Relaxed surfaces of SnS (R3m)

Miller indices refer to the conventional cell with roughly a = 4.1 Å, c = 10.2 Å. A slab's termination, or an adsorbate's site, needn't be the most stable one. Unless it was free, the lattice is the bulk crystal's, which may come from another functional.

A (12-32) slab (12 S and 12 Sn atoms), relaxed in r2SCAN+rVV10 with the first 8 atoms held:
24
Lattice="5.8125 0 0 2.7353 6.5471 0 0 0 28.5224" pbc="T T F"
S 2.809 6.451 12.297
Sn 2.84 0.087 12.357
S 5.772 3.847 13.587
Sn 2.726 4.03 13.646
S 2.923 1.243 14.876
Sn 5.689 1.426 14.936
S 2.809 5.187 16.165
Sn 5.575 5.369 16.225
Sn 5.497 4.066 7.242
S 2.865 3.895 7.272
Sn 2.617 1.525 8.246
S 5.761 1.692 8.251
Sn 2.633 5.172 9.605
S 5.76 5.058 9.718
S 2.777 2.594 10.722
Sn 5.647 2.603 10.838
Sn 2.727 2.639 17.659
S 5.732 2.551 17.811
S 2.841 0.073 18.805
Sn 5.621 0.031 18.895
S 2.886 3.481 20.225
Sn 5.549 3.642 20.273
S 5.81 1.239 21.238
Sn 2.622 1.114 21.263

A (11-26) slab (12 S and 12 Sn atoms), relaxed in r2SCAN+rVV10 with the first 8 atoms held:
24
Lattice="5.8125 0 0 -2.8493 6.4471 0 0 0 28.8644" pbc="T T F"
S 0.155 5.206 12.377
Sn 3.201 5.268 12.559
S 0.155 1.353 13.687
Sn 3.201 1.414 13.868
S 3.118 3.947 14.996
Sn 0.351 4.008 15.178
S 3.118 0.093 16.305
Sn 0.351 0.155 16.487
Sn 0.365 1.08 7.389
S 2.984 1.247 7.403
S 0.101 3.464 8.387
Sn 3.243 3.637 8.369
Sn 3.204 0.058 9.775
S 0.129 0.093 9.866
S 3.065 2.577 10.852
Sn 0.269 2.622 10.96
Sn 3.315 2.73 17.914
S 0.371 2.728 18.117
S 3.223 5.219 19.04
Sn 0.492 5.304 19.149
S 3.214 1.88 20.513
Sn 0.534 1.705 20.586
S 0.286 4.119 21.502
Sn 3.471 4.25 21.538
